Relaxed surfaces of LaMoO4 (P21/c)

Miller indices refer to the conventional cell with roughly a = 7.6 Å, b = 5.6 Å, c = 7.8 Å, beta = 101.0°. A slab's termination, or an adsorbate's site, needn't be the most stable one. Unless it was free, the lattice is the bulk crystal's, which may come from another functional.

A (012) slab with O added as an adsorbate (12 La, 12 Mo and 49 O atoms), relaxed in r2SCAN+U with the first 23 atoms held:
73
Lattice="7.5242 0 0 -1.5807 13.5086 0 0 0 25.5404" pbc="T T F"
O 2.005 0.886 6.837
O 2.815 3.711 7.171
O 1.873 10.554 7.32
O -0.941 9.55 7.416
O 4.809 7.255 7.584
O 5.402 0.652 7.736
O 6.425 5.004 7.832
Mo 1.762 2.385 7.876
Mo 0.704 9.357 8.034
La 1.76 12.899 8.101
La 2.34 5.931 8.309
O -0.016 1.92 8.428
La 5.187 3.056 8.536
O 0.038 7.278 8.547
Mo 5.895 6.476 8.736
O 2.364 8.313 8.734
La 4.363 9.565 8.669
Mo 5.157 13.489 8.871
O -0.745 12.665 9.049
O 3.035 1.67 9.07
O 4.012 11.901 9.079
O 1.39 3.988 9.341
O 4.36 5.305 9.359
O 0.492 9.96 9.794
O 5.399 7.822 10.087
O 1.58 12.734 10.443
O 6.298 0.473 10.625
O 2.044 6.146 10.624
O 6.75 5.271 10.69
O 4.853 2.855 10.82
O 3.541 9.671 10.899
Mo -0.02 11.598 10.956
Mo 0.903 4.707 11.063
O 5.774 10.788 11.244
La 1.668 8.369 11.347
La 2.567 1.548 11.439
La 3.523 11.96 11.61
O 0.103 2.696 11.719
La 4.423 5.229 11.839
Mo 5.188 8.884 11.883
Mo 5.972 2.074 12.143
O 2.361 3.867 12.067
O -0.69 8.354 12.331
O 1.035 10.723 12.289
O -0.353 13.178 12.309
O 3.963 7.495 12.411
O 4.565 0.8 12.605
O 0.782 5.776 12.976
O 5.359 3.46 13.276
O 4.597 9.705 13.516
O 2.059 1.668 13.927
O 1.573 8.265 13.896
O 6.792 0.979 13.999
O 5.99 6.171 14.025
O 2.876 11.806 14.013
Mo 0.87 0.104 14.102
O 3.618 5.28 14.219
Mo 0.154 7.02 14.329
La 1.7 3.984 14.443
O 6.054 11.684 14.435
La 0.657 10.447 14.521
La 4.16 7.629 14.831
La 4.305 0.63 15.008
O -0.757 8.436 15.112
Mo 4.302 11.138 15.068
Mo 5.175 4.43 15.246
O 0.587 12.925 15.252
O 6.843 3.875 15.433
O 0.929 6.172 15.625
O 4.088 3.067 15.73
O 3.647 9.785 16.021
O 4.109 12.687 16.103
O 4.953 5.694 16.432

A (012) slab with O added as an adsorbate (12 La, 12 Mo and 49 O atoms, net moment 2 μB), relaxed in r2SCAN+U with the first 23 atoms held:
73
Lattice="7.5242 0 0 -1.5807 13.5086 0 0 0 25.5404" pbc="T T F"
O 2.005 0.886 6.837
O 2.815 3.711 7.171
O 1.873 10.554 7.32
O -0.941 9.55 7.416
O 4.809 7.255 7.584
O 5.402 0.652 7.736
O 6.425 5.004 7.832
Mo 1.762 2.385 7.876
Mo 0.704 9.357 8.034
La 1.76 12.899 8.101
La 2.34 5.931 8.309
O -0.016 1.92 8.428
La 5.187 3.056 8.536
O 0.038 7.278 8.547
Mo 5.895 6.476 8.736
O 2.364 8.313 8.734
La 4.363 9.565 8.669
Mo 5.157 13.489 8.871
O -0.745 12.665 9.049
O 3.035 1.67 9.07
O 4.012 11.901 9.079
O 1.39 3.988 9.341
O 4.36 5.305 9.359
O 0.497 9.953 9.795
O 5.399 7.856 10.094
O 1.558 12.742 10.424
O 6.321 0.437 10.643
O 2.069 6.138 10.609
O 6.762 5.357 10.66
O 4.876 2.808 10.8
O 3.515 9.681 10.917
Mo -0.031 11.594 10.932
Mo 0.876 4.701 11.059
O 5.766 10.782 11.171
La 1.662 8.326 11.331
La 2.539 1.607 11.411
La 3.477 11.979 11.572
O 0.162 2.816 11.68
La 4.442 5.184 11.85
Mo 5.162 8.897 11.874
Mo 6.01 1.987 12.116
O 2.4 3.902 12.077
O 1.045 10.743 12.255
O -0.38 13.172 12.302
O 3.986 7.498 12.408
O -0.69 8.488 12.372
O 4.41 0.759 12.643
O 0.796 5.823 12.954
O 5.315 3.489 13.336
O 4.543 9.741 13.537
O 1.572 8.269 13.918
O 6.715 0.87 13.974
O 2 1.672 13.973
O 6.017 6.185 13.974
Mo 0.864 0.111 14.08
O 2.843 11.705 14.06
O 3.604 5.288 14.226
Mo 0.151 7.004 14.328
La 1.694 4.023 14.415
La 0.554 10.366 14.442
O 5.983 11.643 14.478
La 4.209 7.568 14.844
La 4.209 0.711 14.915
O -0.769 8.424 15.124
Mo 4.27 11.16 15.056
Mo 5.195 4.32 15.187
O 0.561 12.877 15.201
O 6.862 3.792 15.446
O 0.906 6.139 15.625
O 4.075 3.001 15.762
O 3.879 9.785 16.089
O 4.083 12.568 16.123
O 4.996 5.651 16.335

A (012) slab with O added as an adsorbate (12 La, 12 Mo and 49 O atoms), relaxed in r2SCAN+U with the first 23 atoms held:
73
Lattice="7.5242 0 0 -1.5807 13.5086 0 0 0 25.5404" pbc="T T F"
O 2.005 0.886 6.837
O 2.815 3.711 7.171
O 1.873 10.554 7.32
O -0.941 9.55 7.416
O 4.809 7.255 7.584
O 5.402 0.652 7.736
O 6.425 5.004 7.832
Mo 1.762 2.385 7.876
Mo 0.704 9.357 8.034
La 1.76 12.899 8.101
La 2.34 5.931 8.309
O -0.016 1.92 8.428
La 5.187 3.056 8.536
O 0.038 7.278 8.547
Mo 5.895 6.476 8.736
O 2.364 8.313 8.734
La 4.363 9.565 8.669
Mo 5.157 13.489 8.871
O -0.745 12.665 9.049
O 3.035 1.67 9.07
O 4.012 11.901 9.079
O 1.39 3.988 9.341
O 4.36 5.305 9.359
O 0.484 9.955 9.795
O 5.405 7.863 10.093
O 1.566 12.735 10.418
O 6.321 0.44 10.642
O 2.066 6.144 10.61
O 6.761 5.354 10.659
O 4.879 2.809 10.802
O 3.53 9.677 10.914
Mo -0.035 11.604 10.935
Mo 0.878 4.705 11.061
La 1.667 8.335 11.332
O 5.759 10.817 11.256
La 2.541 1.609 11.411
La 3.474 11.981 11.578
O 0.167 2.815 11.688
La 4.445 5.186 11.854
Mo 5.169 8.893 11.88
Mo 6.012 1.989 12.115
O 2.406 3.903 12.073
O 1.053 10.754 12.262
O -0.371 13.183 12.302
O 3.988 7.497 12.412
O -0.684 8.476 12.368
O 4.415 0.759 12.647
O 0.799 5.817 12.954
O 5.318 3.492 13.337
O 4.552 9.725 13.545
O 1.578 8.267 13.913
O 6.72 0.866 13.979
O 2.005 1.672 13.978
O 6.022 6.19 13.972
Mo 0.869 0.113 14.082
O 2.855 11.701 14.068
O 3.607 5.284 14.229
Mo 0.153 7.008 14.327
La 1.691 4.024 14.41
La 0.565 10.369 14.444
O 5.992 11.642 14.482
La 4.208 7.564 14.85
La 4.216 0.708 14.919
O -0.761 8.425 15.125
Mo 4.283 11.159 15.065
Mo 5.199 4.315 15.189
O 0.568 12.876 15.199
O 6.868 3.791 15.444
O 0.91 6.141 15.623
O 4.089 2.994 15.77
O 3.896 9.783 16.098
O 4.095 12.566 16.131
O 5.002 5.649 16.334

A (012) slab with O added as an adsorbate (12 La, 12 Mo and 49 O atoms), relaxed in r2SCAN+U with the first 23 atoms held:
73
Lattice="7.5242 0 0 -1.5807 13.5086 0 0 0 25.5404" pbc="T T F"
O 2.005 0.886 6.837
O 2.815 3.711 7.171
O 1.873 10.554 7.32
O -0.941 9.55 7.416
O 4.809 7.255 7.584
O 5.402 0.652 7.736
O 6.425 5.004 7.832
Mo 1.762 2.385 7.876
Mo 0.704 9.357 8.034
La 1.76 12.899 8.101
La 2.34 5.931 8.309
O -0.016 1.92 8.428
La 5.187 3.056 8.536
O 0.038 7.278 8.547
Mo 5.895 6.476 8.736
O 2.364 8.313 8.734
La 4.363 9.565 8.669
Mo 5.157 13.489 8.871
O -0.745 12.665 9.049
O 3.035 1.67 9.07
O 4.012 11.901 9.079
O 1.39 3.988 9.341
O 4.36 5.305 9.359
O 0.496 9.966 9.794
O 5.403 7.824 10.082
O 1.577 12.733 10.45
O 6.291 0.484 10.621
O 2.036 6.145 10.626
O 6.741 5.258 10.68
O 4.854 2.868 10.819
O 3.55 9.673 10.902
Mo -0.01 11.589 10.981
Mo 0.896 4.708 11.065
La 1.666 8.373 11.34
O 5.783 10.783 11.265
La 2.543 1.541 11.437
La 3.54 11.97 11.594
O 0.108 2.686 11.738
La 4.413 5.226 11.832
Mo 5.192 8.878 11.894
Mo 5.959 2.086 12.142
O 2.36 3.859 12.062
O -0.695 8.317 12.337
O 1.037 10.718 12.32
O -0.365 13.166 12.324
O 3.949 7.489 12.393
O 4.564 0.823 12.606
O 0.745 5.75 12.973
O 5.363 3.471 13.282
O 4.606 9.676 13.532
O 2.054 1.655 13.933
O 1.596 8.24 13.864
O 6.796 0.957 14.043
O 2.924 11.878 13.967
Mo 0.872 0.086 14.123
O 5.96 6.21 14.057
O 3.59 5.277 14.202
Mo 0.122 7.036 14.326
La 1.651 3.985 14.426
O 6.055 11.662 14.519
La 0.764 10.439 14.583
La 4.018 7.641 14.796
La 4.295 0.67 15.006
O -0.686 8.478 15.129
Mo 4.276 11.175 15.076
Mo 5.134 4.461 15.259
O 0.613 12.917 15.258
O 6.806 3.916 15.452
O 0.93 6.183 15.604
O 4.06 3.083 15.735
O 3.378 9.825 15.88
O 4.053 12.673 16.151
O 4.884 5.714 16.444

A (012) slab with O2H added as an adsorbate (1 H, 12 La, 12 Mo and 50 O atoms, net moment 1 μB), relaxed in r2SCAN+U with the first 23 atoms held:
75
Lattice="7.5242 0 0 -1.5807 13.5086 0 0 0 25.5404" pbc="T T F"
O 2.005 0.886 6.837
O 2.815 3.711 7.171
O 1.873 10.554 7.32
O -0.941 9.55 7.416
O 4.809 7.255 7.584
O 5.402 0.652 7.736
O 6.425 5.004 7.832
Mo 1.762 2.385 7.876
Mo 0.704 9.357 8.034
La 1.76 12.899 8.101
La 2.34 5.931 8.309
O -0.016 1.92 8.428
La 5.187 3.056 8.536
O 0.038 7.278 8.547
Mo 5.895 6.476 8.736
O 2.364 8.313 8.734
La 4.363 9.565 8.669
Mo 5.157 13.489 8.871
O -0.745 12.665 9.049
O 3.035 1.67 9.07
O 4.012 11.901 9.079
O 1.39 3.988 9.341
O 4.36 5.305 9.359
O 0.481 9.96 9.793
O 5.399 7.827 10.085
O 1.572 12.729 10.428
O 6.314 0.441 10.645
O 2.072 6.127 10.634
O 6.755 5.337 10.665
O 4.892 2.843 10.817
O 3.55 9.661 10.909
Mo -0.025 11.6 10.958
Mo 0.866 4.683 11.062
La 1.666 8.35 11.322
O 5.775 10.795 11.279
La 2.566 1.589 11.444
O 0.212 2.775 11.618
La 3.482 11.957 11.616
La 4.38 5.253 11.772
Mo 5.196 8.883 11.902
Mo 6.048 1.969 12.067
O 2.417 3.917 12.093
O 1.06 10.731 12.273
O -0.333 13.183 12.322
O 3.978 7.481 12.418
O -0.686 8.334 12.352
O 4.47 0.81 12.643
O 0.713 5.772 13.007
O 5.534 3.572 13.339
O 4.61 9.682 13.542
O 1.631 8.27 13.856
O 6.772 0.966 13.955
O 2.004 1.703 13.979
O 2.897 11.799 14.015
Mo 0.867 0.108 14.103
O 3.623 5.263 14.206
O 5.997 6.227 14.236
La 1.683 4.026 14.413
Mo 0.19 7.074 14.367
O 6.067 11.679 14.44
La 0.717 10.478 14.517
La 4.049 7.632 14.847
La 4.29 0.608 14.972
Mo 5.241 4.319 14.999
O -0.625 8.53 15.132
Mo 4.324 11.143 15.077
O 0.587 12.93 15.254
O 1.05 6.246 15.628
O 4.169 3.054 15.676
O 6.834 4.038 15.663
O 3.598 9.8 16.012
O 4.133 12.689 16.105
O 4.564 5.717 16.461
O 5.575 6.579 17.061
H 5.383 6.441 17.997

A (012) slab with O2H added as an adsorbate (1 H, 12 La, 12 Mo and 50 O atoms, net moment 1 μB), relaxed in r2SCAN+U with the first 23 atoms held:
75
Lattice="7.5242 0 0 -1.5807 13.5086 0 0 0 25.5404" pbc="T T F"
O 2.005 0.886 6.837
O 2.815 3.711 7.171
O 1.873 10.554 7.32
O -0.941 9.55 7.416
O 4.809 7.255 7.584
O 5.402 0.652 7.736
O 6.425 5.004 7.832
Mo 1.762 2.385 7.876
Mo 0.704 9.357 8.034
La 1.76 12.899 8.101
La 2.34 5.931 8.309
O -0.016 1.92 8.428
La 5.187 3.056 8.536
O 0.038 7.278 8.547
Mo 5.895 6.476 8.736
O 2.364 8.313 8.734
La 4.363 9.565 8.669
Mo 5.157 13.489 8.871
O -0.745 12.665 9.049
O 3.035 1.67 9.07
O 4.012 11.901 9.079
O 1.39 3.988 9.341
O 4.36 5.305 9.359
O 0.482 9.96 9.793
O 5.391 7.827 10.083
O 1.569 12.726 10.429
O 6.312 0.451 10.643
O 2.077 6.13 10.629
O 6.754 5.34 10.658
O 4.892 2.854 10.82
O 3.543 9.664 10.906
Mo -0.026 11.598 10.96
Mo 0.867 4.695 11.064
La 1.66 8.35 11.326
O 5.77 10.792 11.268
La 2.555 1.598 11.445
La 3.481 11.963 11.612
O 0.207 2.794 11.651
La 4.387 5.256 11.777
Mo 5.186 8.885 11.891
Mo 6.036 1.973 12.073
O 2.427 3.925 12.099
O -0.697 8.327 12.338
O 1.047 10.73 12.282
O -0.345 13.185 12.314
O 3.962 7.481 12.418
O 4.457 0.815 12.639
O 0.721 5.772 12.979
O 5.508 3.565 13.36
O 4.602 9.684 13.529
O 1.605 8.269 13.858
O 6.759 0.96 13.955
O 1.979 1.706 13.975
O 2.893 11.804 14.005
Mo 0.855 0.103 14.097
O 5.974 6.242 14.119
O 3.579 5.265 14.291
Mo 0.128 7.086 14.328
La 1.592 4.023 14.389
O 6.061 11.673 14.436
La 0.723 10.472 14.532
La 4.064 7.658 14.832
La 4.271 0.597 14.971
Mo 5.152 4.294 15.02
O -0.683 8.535 15.106
Mo 4.315 11.149 15.073
O 0.577 12.924 15.245
O 0.945 6.23 15.606
O 4.131 2.992 15.683
O 6.761 4.095 15.717
O 3.554 9.8 15.978
O 4.129 12.684 16.105
O 4.725 5.73 16.442
H 6.545 5.732 17.002
O 5.795 6.324 17.196

A (012) slab with O2H added as an adsorbate (1 H, 12 La, 12 Mo and 50 O atoms, net moment 1 μB), relaxed in r2SCAN+U with the first 23 atoms held:
75
Lattice="7.5242 0 0 -1.5807 13.5086 0 0 0 25.5404" pbc="T T F"
O 2.005 0.886 6.837
O 2.815 3.711 7.171
O 1.873 10.554 7.32
O -0.941 9.55 7.416
O 4.809 7.255 7.584
O 5.402 0.652 7.736
O 6.425 5.004 7.832
Mo 1.762 2.385 7.876
Mo 0.704 9.357 8.034
La 1.76 12.899 8.101
La 2.34 5.931 8.309
O -0.016 1.92 8.428
La 5.187 3.056 8.536
O 0.038 7.278 8.547
Mo 5.895 6.476 8.736
O 2.364 8.313 8.734
La 4.363 9.565 8.669
Mo 5.157 13.489 8.871
O -0.745 12.665 9.049
O 3.035 1.67 9.07
O 4.012 11.901 9.079
O 1.39 3.988 9.341
O 4.36 5.305 9.359
O 0.483 9.946 9.796
O 5.424 7.87 10.085
O 1.568 12.738 10.412
O 6.308 0.427 10.637
O 2.065 6.125 10.637
O 6.766 5.374 10.686
O 4.853 2.818 10.795
O 3.54 9.668 10.907
Mo -0.025 11.603 10.929
Mo 0.861 4.668 11.065
La 1.673 8.331 11.34
O 5.768 10.819 11.258
La 2.54 1.608 11.415
O 0.176 2.774 11.57
La 3.47 11.973 11.58
La 4.403 5.177 11.825
Mo 5.199 8.902 11.873
Mo 6.021 1.983 12.084
O 2.37 3.93 12.141
O 1.084 10.756 12.24
O -0.36 13.177 12.294
O 4.032 7.476 12.389
O -0.673 8.471 12.388
O 4.413 0.781 12.626
O 0.729 5.858 13.067
O 5.477 3.546 13.267
O 4.542 9.737 13.527
O 6.707 0.881 13.944
O 1.97 1.686 13.941
O 1.675 8.303 13.92
Mo 0.855 0.131 14.065
O 2.87 11.731 14.076
O 3.709 5.364 14.267
La 0.606 10.411 14.443
O 6.072 6.225 14.472
Mo 0.258 7.034 14.46
O 5.992 11.654 14.453
La 1.878 4.027 14.555
La 4.078 7.677 14.791
La 4.192 0.735 14.919
Mo 5.352 4.303 15.104
Mo 4.3 11.204 15.071
O -0.601 8.538 15.166
O 0.539 12.906 15.21
O 4.033 2.948 15.512
O 6.993 3.846 15.518
O 1.147 6.25 15.729
O 3.91 9.826 16.106
O 4.128 12.599 16.143
O 4.684 5.041 16.848
O 4.808 6.501 17.021
H 4.532 6.581 17.942

A (012) slab with O2H added as an adsorbate (1 H, 12 La, 12 Mo and 50 O atoms, net moment 1 μB), relaxed in r2SCAN+U with the first 23 atoms held:
75
Lattice="7.5242 0 0 -1.5807 13.5086 0 0 0 25.5404" pbc="T T F"
O 2.005 0.886 6.837
O 2.815 3.711 7.171
O 1.873 10.554 7.32
O -0.941 9.55 7.416
O 4.809 7.255 7.584
O 5.402 0.652 7.736
O 6.425 5.004 7.832
Mo 1.762 2.385 7.876
Mo 0.704 9.357 8.034
La 1.76 12.899 8.101
La 2.34 5.931 8.309
O -0.016 1.92 8.428
La 5.187 3.056 8.536
O 0.038 7.278 8.547
Mo 5.895 6.476 8.736
O 2.364 8.313 8.734
La 4.363 9.565 8.669
Mo 5.157 13.489 8.871
O -0.745 12.665 9.049
O 3.035 1.67 9.07
O 4.012 11.901 9.079
O 1.39 3.988 9.341
O 4.36 5.305 9.359
O 0.482 9.952 9.795
O 5.403 7.854 10.093
O 1.566 12.735 10.414
O 6.315 0.424 10.641
O 2.078 6.134 10.625
O 6.771 5.371 10.687
O 4.864 2.816 10.786
O 3.531 9.673 10.907
Mo -0.034 11.608 10.93
Mo 0.876 4.684 11.069
La 1.67 8.332 11.337
O 5.759 10.824 11.256
La 2.541 1.619 11.409
O 0.167 2.798 11.608
La 3.463 11.971 11.589
La 4.417 5.207 11.818
Mo 5.175 8.908 11.888
Mo 6.023 1.963 12.08
O 2.393 3.924 12.12
O 1.061 10.754 12.252
O -0.367 13.186 12.297
O 4.001 7.503 12.42
O -0.683 8.468 12.37
O 4.407 0.77 12.625
O 0.792 5.842 13.004
O 5.388 3.449 13.303
O 4.547 9.761 13.531
O 1.973 1.709 13.949
O 1.604 8.303 13.935
O 6.707 0.894 13.96
Mo 0.86 0.143 14.071
O 6.037 6.184 14.125
O 2.838 11.726 14.079
O 3.67 5.357 14.223
Mo 0.199 7.029 14.363
La 0.552 10.4 14.434
La 1.831 4.056 14.541
O 5.974 11.682 14.483
La 4.19 0.809 14.908
La 4.206 7.642 14.865
Mo 5.285 4.34 15.03
O -0.742 8.472 15.116
Mo 4.27 11.227 15.08
O 0.547 12.925 15.204
O 3.965 3.05 15.606
O 6.887 3.901 15.567
O 0.937 6.199 15.683
O 3.915 9.844 16.116
O 4.08 12.629 16.142
O 4.906 5.814 16.538
O 3.492 5.921 16.899
H 3.557 6.027 17.858

A (012) slab with O2H added as an adsorbate (1 H, 12 La, 12 Mo and 50 O atoms, net moment 1 μB), relaxed in r2SCAN+U with the first 23 atoms held:
75
Lattice="7.5242 0 0 -1.5807 13.5086 0 0 0 25.5404" pbc="T T F"
O 2.005 0.886 6.837
O 2.815 3.711 7.171
O 1.873 10.554 7.32
O -0.941 9.55 7.416
O 4.809 7.255 7.584
O 5.402 0.652 7.736
O 6.425 5.004 7.832
Mo 1.762 2.385 7.876
Mo 0.704 9.357 8.034
La 1.76 12.899 8.101
La 2.34 5.931 8.309
O -0.016 1.92 8.428
La 5.187 3.056 8.536
O 0.038 7.278 8.547
Mo 5.895 6.476 8.736
O 2.364 8.313 8.734
La 4.363 9.565 8.669
Mo 5.157 13.489 8.871
O -0.745 12.665 9.049
O 3.035 1.67 9.07
O 4.012 11.901 9.079
O 1.39 3.988 9.341
O 4.36 5.305 9.359
O 0.487 9.941 9.798
O 5.426 7.876 10.08
O 1.568 12.727 10.407
O 6.315 0.448 10.643
O 2.066 6.118 10.642
O 6.77 5.393 10.685
O 4.841 2.878 10.767
O 3.542 9.656 10.91
Mo -0.022 11.598 10.935
Mo 0.852 4.657 11.046
La 1.674 8.32 11.332
O 5.769 10.808 11.255
La 2.559 1.612 11.405
O 0.178 2.806 11.637
La 3.477 11.965 11.571
La 4.405 5.136 11.807
Mo 5.206 8.887 11.869
Mo 6.016 1.978 12.131
O 2.376 3.93 12.137
O 1.083 10.749 12.251
O -0.363 13.174 12.286
O 4.048 7.45 12.383
O -0.667 8.456 12.385
O 4.431 0.737 12.585
O 0.713 5.82 13.068
O 5.39 3.38 13.307
O 4.555 9.718 13.528
O 2.012 1.657 13.936
O 1.677 8.26 13.921
O 6.738 0.837 14.019
Mo 0.885 0.105 14.073
O 2.905 11.724 14.062
O 3.716 5.308 14.3
La 1.832 3.989 14.519
O 6.058 6.191 14.458
Mo 0.246 7 14.46
La 0.633 10.382 14.453
O 6.018 11.624 14.49
La 4.09 7.665 14.77
La 4.225 0.721 14.901
Mo 4.314 11.188 15.079
Mo 5.293 4.28 15.16
O -0.602 8.51 15.161
O 0.587 12.876 15.197
O 6.96 3.817 15.467
O 4.005 2.931 15.591
O 1.12 6.204 15.73
O 3.896 9.8 16.093
O 4.117 12.568 16.162
O 4.763 5.059 16.906
O 4.855 6.524 17.028
H 4.528 6.628 17.93

A (012) slab (12 La, 12 Mo and 48 O atoms, net moment 2 μB), relaxed in r2SCAN+U with the first 23 atoms held:
72
Lattice="7.5242 0 0 -1.5807 13.5086 0 0 0 25.5404" pbc="T T F"
O 2.005 0.886 6.837
O 2.815 3.711 7.171
O 1.873 10.554 7.32
O -0.941 9.55 7.416
O 4.809 7.255 7.584
O 5.402 0.652 7.736
O 6.425 5.004 7.832
Mo 1.762 2.385 7.876
Mo 0.704 9.357 8.034
La 1.76 12.899 8.101
La 2.34 5.931 8.309
O -0.016 1.92 8.428
La 5.187 3.056 8.536
O 0.038 7.278 8.547
Mo 5.895 6.476 8.736
O 2.364 8.313 8.734
La 4.363 9.565 8.669
Mo 5.157 13.489 8.871
O -0.745 12.665 9.049
O 3.035 1.67 9.07
O 4.012 11.901 9.079
O 1.39 3.988 9.341
O 4.36 5.305 9.359
O 0.486 9.946 9.797
O 5.433 7.871 10.08
O 1.572 12.74 10.407
O 6.315 0.43 10.646
O 6.767 5.388 10.711
O 2.055 6.111 10.66
O 4.828 2.861 10.762
O 3.554 9.648 10.918
Mo -0.015 11.606 10.94
Mo 0.839 4.623 11.039
La 1.672 8.323 11.335
O 5.774 10.824 11.268
La 2.575 1.611 11.419
O 0.194 2.76 11.554
La 3.475 11.959 11.581
La 4.363 5.138 11.791
Mo 5.224 8.895 11.881
Mo 6.033 1.957 12.104
O 2.333 3.95 12.177
O 1.112 10.762 12.237
O -0.33 13.179 12.306
O 4.082 7.44 12.406
O -0.648 8.49 12.386
O 4.453 0.748 12.599
O 5.475 3.418 13.242
O 0.654 5.876 13.183
O 4.575 9.698 13.545
O 1.735 8.306 13.914
O 6.761 0.855 14.013
O 2.054 1.673 13.953
Mo 0.913 0.134 14.087
O 2.939 11.725 14.074
O 3.818 5.358 14.282
La 0.678 10.437 14.459
O 6.042 11.638 14.485
La 1.977 4 14.622
Mo 0.361 7.043 14.581
La 4.04 7.636 14.76
La 4.266 0.744 14.936
O 6.162 6.236 14.869
Mo 5.57 4.25 15.048
Mo 4.351 11.188 15.094
O -0.48 8.58 15.223
O 0.605 12.901 15.221
O 4.173 2.955 15.576
O -0.287 3.774 15.577
O 1.408 6.332 15.79
O 3.944 9.793 16.1
O 4.148 12.565 16.18
